Relaxed surfaces of ZrNbSn2Fe2Ru2 (P-4m2)

Miller indices refer to the conventional cell with roughly a = 4.5 Å, c = 6.3 Å. A slab's termination, or an adsorbate's site, needn't be the most stable one. Unless it was free, the lattice is the bulk crystal's, which may come from another functional.

A (100) slab (24 Fe, 12 Nb, 24 Ru, 24 Sn and 12 Zr atoms), relaxed in r2SCAN+rVV10 with the first 32 atoms held:
96
Lattice="6.3838 0 0 0 17.8054 0 0 0 26.1308" pbc="T T F"
Fe 1.657 2.137 11.95
Ru 4.734 2.135 11.957
Zr 0 4.361 11.954
Sn 3.192 4.361 11.954
Fe 1.657 6.586 11.957
Ru 4.734 6.588 11.951
Zr 0 8.813 11.954
Sn 3.192 8.813 11.954
Fe 1.657 11.04 11.95
Ru 4.734 11.037 11.957
Zr 0 13.264 11.954
Sn 3.192 13.264 11.954
Fe 1.657 15.488 11.957
Ru 4.734 15.491 11.951
Zr 0 17.715 11.954
Sn 3.192 17.715 11.954
Sn 0 2.091 14.179
Nb 3.192 2.091 14.179
Ru 1.649 4.313 14.18
Fe 4.727 4.32 14.178
Sn 0 6.542 14.179
Nb 3.192 6.542 14.179
Ru 1.649 8.771 14.178
Fe 4.727 8.764 14.18
Sn 0 10.993 14.179
Nb 3.192 10.993 14.179
Ru 1.649 13.216 14.18
Fe 4.727 13.223 14.178
Sn 0 15.445 14.179
Nb 3.192 15.445 14.179
Ru 1.649 17.674 14.178
Fe 4.727 17.667 14.18
Sn 3.146 4.411 7.236
Sn 3.174 8.837 7.247
Sn 3.146 13.313 7.236
Sn 3.174 17.739 7.247
Zr 6.323 4.417 7.482
Zr 6.299 8.832 7.483
Zr 6.323 13.319 7.482
Zr 6.299 17.735 7.483
Fe 1.726 2.167 7.638
Fe 1.708 6.615 7.639
Fe 1.726 11.07 7.638
Fe 1.708 15.517 7.639
Ru 4.645 2.178 7.695
Ru 4.682 6.622 7.68
Ru 4.645 11.08 7.695
Ru 4.682 15.525 7.68
Nb 3.219 2.168 9.748
Ru 1.638 4.389 9.666
Fe 4.737 4.393 9.69
Nb 3.207 6.614 9.718
Ru 1.635 8.845 9.652
Fe 4.737 8.843 9.676
Nb 3.219 11.071 9.748
Ru 1.638 13.292 9.666
Fe 4.737 13.296 9.69
Nb 3.207 15.516 9.718
Ru 1.635 17.747 9.652
Fe 4.737 17.746 9.676
Sn 0.004 2.163 9.751
Sn 0.006 6.611 9.756
Sn 0.004 11.066 9.751
Sn 0.006 15.513 9.756
Fe 1.663 2.06 16.437
Ru 4.714 2.057 16.445
Zr 0.007 4.286 16.446
Sn 3.19 4.285 16.383
Fe 1.65 6.51 16.44
Zr 0.007 8.744 16.44
Sn 3.188 8.734 16.383
Fe 1.663 10.962 16.437
Ru 4.714 10.96 16.445
Zr 0.007 13.189 16.446
Sn 3.19 13.188 16.383
Fe 1.65 15.413 16.44
Zr 0.007 17.646 16.44
Sn 3.188 17.637 16.383
Ru 4.715 6.508 16.46
Ru 4.715 15.41 16.46
Nb 3.137 2.016 18.528
Nb 3.104 6.513 18.529
Nb 3.137 10.919 18.528
Nb 3.104 15.416 18.529
Ru 1.658 4.292 18.558
Ru 1.633 8.727 18.559
Fe 4.787 8.777 18.633
Ru 1.658 13.195 18.558
Ru 1.633 17.63 18.559
Fe 4.787 17.679 18.633
Fe 4.744 4.308 18.663
Fe 4.744 13.211 18.663
Sn 6.363 2.076 18.821
Sn 6.367 6.51 18.821
Sn 6.363 10.979 18.821
Sn 6.367 15.413 18.821

A (112) slab (24 Fe, 12 Nb, 24 Ru, 24 Sn and 12 Zr atoms), relaxed in r2SCAN+rVV10:
96
Lattice="9.0101 0 0 0 12.4624 0 0 0 26.3489" pbc="T T F"
Sn 6.81 6.199 7.249
Sn 6.81 12.431 7.249
Sn 2.238 6.219 7.374
Sn 2.238 12.45 7.374
Zr 2.306 3.063 7.545
Zr 2.306 9.294 7.545
Ru 8.973 1.596 7.645
Nb 6.786 3.044 7.627
Fe 8.969 4.652 7.566
Ru 8.973 7.827 7.645
Nb 6.786 9.275 7.627
Fe 8.969 10.883 7.566
Ru 4.576 1.454 7.71
Fe 4.556 4.783 7.665
Ru 4.576 7.686 7.71
Fe 4.556 11.015 7.665
Fe 6.764 1.575 9.692
Ru 6.763 4.662 9.672
Fe 6.764 7.806 9.692
Ru 6.763 10.893 9.672
Zr 0.043 0.022 9.779
Nb 4.547 0.032 9.804
Fe 2.33 1.572 9.796
Sn 4.538 3.119 9.82
Ru 2.339 4.667 9.776
Zr 0.043 6.253 9.779
Nb 4.547 6.263 9.804
Fe 2.33 7.803 9.796
Sn 4.538 9.35 9.82
Ru 2.339 10.899 9.776
Sn 0.066 3.127 9.855
Sn 0.066 9.358 9.855
Sn 2.308 0.001 12.026
Sn 6.808 0.002 12.016
Ru 4.521 1.572 12.031
Nb 2.308 3.12 12.038
Zr 6.812 3.12 12.027
Fe 4.513 4.678 12.034
Sn 2.308 6.232 12.026
Sn 6.808 6.233 12.016
Ru 4.521 7.803 12.031
Nb 2.308 9.351 12.038
Zr 6.812 9.351 12.027
Fe 4.513 10.909 12.034
Ru 0.094 1.558 12.113
Fe 0.094 4.691 12.113
Ru 0.094 7.789 12.113
Fe 0.094 10.922 12.113
Fe 2.277 1.579 14.233
Ru 2.274 4.679 14.243
Fe 2.277 7.81 14.233
Ru 2.274 10.91 14.243
Nb 0.06 0.003 14.309
Zr 4.566 0.005 14.312
Fe 6.854 1.568 14.31
Sn 0.061 3.116 14.324
Sn 4.568 3.119 14.324
Ru 6.863 4.687 14.304
Nb 0.06 6.234 14.309
Zr 4.566 6.236 14.312
Fe 6.854 7.799 14.31
Sn 0.061 9.347 14.324
Sn 4.568 9.351 14.324
Ru 6.863 10.918 14.304
Sn 2.299 0.009 16.496
Sn 6.836 0.006 16.514
Nb 6.821 3.144 16.539
Sn 2.299 6.24 16.496
Sn 6.836 6.238 16.514
Nb 6.821 9.375 16.539
Ru 0.028 1.548 16.568
Zr 2.317 3.139 16.576
Fe 0.021 4.683 16.557
Fe 4.605 4.692 16.644
Ru 0.028 7.779 16.568
Zr 2.317 9.37 16.576
Fe 0.021 10.914 16.557
Fe 4.605 10.923 16.644
Ru 4.606 1.548 16.665
Ru 4.606 7.779 16.665
Ru 6.765 4.585 18.631
Ru 6.765 10.816 18.631
Fe 6.753 1.661 18.685
Ru 2.364 4.723 18.711
Nb 4.601 6.162 18.704
Fe 6.753 7.892 18.685
Ru 2.364 10.954 18.711
Nb 4.601 12.393 18.704
Fe 2.336 1.53 18.786
Zr 0.025 6.18 18.804
Fe 2.336 7.761 18.786
Zr 0.025 12.411 18.804
Sn 0.08 3.105 18.966
Sn 0.08 9.337 18.966
Sn 4.521 3.09 19.082
Sn 4.521 9.321 19.082

A (101) slab (24 Fe, 12 Nb, 24 Ru, 24 Sn and 12 Zr atoms), relaxed in r2SCAN+rVV10 with the first 40 atoms held:
96
Lattice="9.0101 0 0 -0.0358 15.3783 0 0 0 25.9546" pbc="T T F"
Fe 2.329 1.008 11.225
Fe 6.752 1.061 11.151
Fe 4.578 4.853 11.219
Fe 8.991 4.9 11.153
Fe 6.816 8.697 11.225
Fe 2.229 8.75 11.151
Fe 0.055 12.542 11.219
Fe 4.468 12.59 11.153
Sn 0.036 2.296 12.1
Sn 4.541 2.296 12.1
Sn 2.279 6.14 12.1
Sn 6.784 6.14 12.1
Sn 0.018 9.985 12.1
Sn 4.523 9.985 12.1
Sn 2.261 13.829 12.1
Sn 6.767 13.829 12.1
Ru 2.328 3.538 13.042
Ru 6.753 3.58 12.984
Ru -0.009 7.425 12.979
Ru 4.568 7.378 13.044
Ru 6.816 11.228 13.042
Ru 2.23 11.269 12.984
Ru 0.045 15.067 13.044
Ru 4.478 15.114 12.979
Nb 2.297 0.976 13.925
Zr 6.802 0.976 13.925
Zr 0.036 4.821 13.925
Nb 4.541 4.821 13.925
Zr 2.279 8.665 13.925
Nb 6.784 8.665 13.925
Nb 0.018 12.51 13.925
Zr 4.523 12.51 13.925
Fe 4.504 2.261 14.804
Fe 6.752 6.111 14.802
Fe -0.019 9.95 14.804
Fe 2.229 13.8 14.802
Fe 0.091 2.213 14.87
Fe 2.329 6.057 14.876
Fe 4.578 9.902 14.87
Fe 6.816 13.747 14.876
Fe 2.344 3.645 7.787
Fe 0.012 7.626 7.838
Fe 6.831 11.334 7.787
Fe 4.499 15.315 7.838
Fe 6.815 3.665 7.872
Fe 2.292 11.354 7.872
Sn 0.072 4.961 8.334
Sn 4.559 12.65 8.334
Sn 6.881 1.031 8.411
Sn 2.358 8.72 8.411
Sn 2.194 1.052 8.463
Sn 4.56 4.964 8.461
Sn 6.681 8.741 8.463
Sn 0.037 12.653 8.461
Ru 4.571 2.302 9.313
Ru 8.987 2.438 9.34
Ru 0.048 9.991 9.313
Ru 4.464 10.127 9.34
Ru 2.241 6.194 9.356
Ru 6.879 6.169 9.364
Ru 2.356 13.858 9.364
Ru 6.728 13.883 9.356
Zr 4.533 7.467 10.186
Zr 0.01 15.156 10.186
Zr 2.291 3.601 10.325
Nb 6.769 3.589 10.339
Nb 0.041 7.448 10.317
Nb 2.246 11.278 10.339
Zr 6.778 11.291 10.325
Nb 4.528 15.137 10.317
Sn 4.556 7.357 15.666
Sn 0.033 15.046 15.666
Sn 2.33 3.496 15.835
Sn 6.766 3.512 15.797
Sn 0.016 7.388 15.797
Sn 2.243 11.201 15.797
Sn 6.817 11.186 15.835
Sn 4.503 15.077 15.797
Ru 2.242 0.936 16.611
Ru 0.06 4.758 16.573
Ru 4.527 4.843 16.603
Ru 6.729 8.625 16.611
Ru 4.547 12.447 16.573
Ru 0.004 12.532 16.603
Ru 6.868 0.908 16.677
Ru 2.345 8.597 16.677
Nb 2.239 6.06 17.339
Nb 6.726 13.749 17.339
Nb 0.039 2.255 17.357
Nb 4.526 9.944 17.357
Zr 4.555 2.225 17.494
Zr 6.871 6.037 17.517
Zr 0.032 9.914 17.494
Zr 2.349 13.727 17.517
Fe 4.429 7.323 18.241
Fe 8.916 15.013 18.241

A (001) slab (16 Fe, 8 Nb, 16 Ru, 16 Sn and 8 Zr atoms), relaxed in r2SCAN+rVV10 with the first 32 atoms held:
64
Lattice="6.3584 0 0 0 12.4624 0 0 0 26.1181" pbc="T T F"
Sn 0 0 10.692
Nb 3.179 0 10.692
Nb 0 3.116 10.692
Sn 3.179 3.116 10.692
Sn 0 6.231 10.692
Nb 3.179 6.231 10.692
Nb 0 9.347 10.692
Sn 3.179 9.347 10.692
Ru 1.593 1.556 12.234
Fe 4.772 1.559 12.227
Fe 1.586 4.672 12.227
Ru 4.766 4.675 12.234
Ru 1.593 7.788 12.234
Fe 4.772 7.791 12.227
Fe 1.586 10.903 12.227
Ru 4.766 10.906 12.234
Zr 0 0 13.884
Sn 3.179 0 13.884
Sn 0 3.116 13.884
Zr 3.179 3.116 13.884
Zr 0 6.231 13.884
Sn 3.179 6.231 13.884
Sn 0 9.347 13.884
Zr 3.179 9.347 13.884
Fe 1.586 1.559 15.541
Ru 4.766 1.556 15.533
Ru 1.593 4.675 15.533
Fe 4.772 4.672 15.541
Fe 1.586 7.791 15.541
Ru 4.766 7.788 15.533
Ru 1.593 10.906 15.533
Fe 4.772 10.903 15.541
Zr 0 0 7.527
Sn 3.179 0 7.467
Sn 0 3.116 7.464
Zr 3.179 3.116 7.545
Zr 0 6.231 7.527
Sn 3.179 6.231 7.467
Sn 0 9.347 7.464
Zr 3.179 9.347 7.545
Fe 1.576 1.554 9.101
Fe 4.782 4.677 9.101
Fe 1.576 7.785 9.101
Fe 4.782 10.909 9.101
Ru 4.76 1.555 9.155
Ru 1.599 4.676 9.155
Ru 4.76 7.786 9.155
Ru 1.599 10.907 9.155
Sn 0 0 17.109
Nb 3.179 0 17.051
Sn 3.179 3.116 17.121
Sn 0 6.231 17.109
Nb 3.179 6.231 17.051
Sn 3.179 9.347 17.121
Nb 0 3.116 17.166
Nb 0 9.347 17.166
Ru 1.639 1.501 18.518
Ru 4.719 4.73 18.518
Ru 1.639 7.733 18.518
Ru 4.719 10.961 18.518
Fe 4.596 1.341 18.753
Fe 1.762 4.89 18.753
Fe 4.596 7.572 18.753
Fe 1.762 11.121 18.753
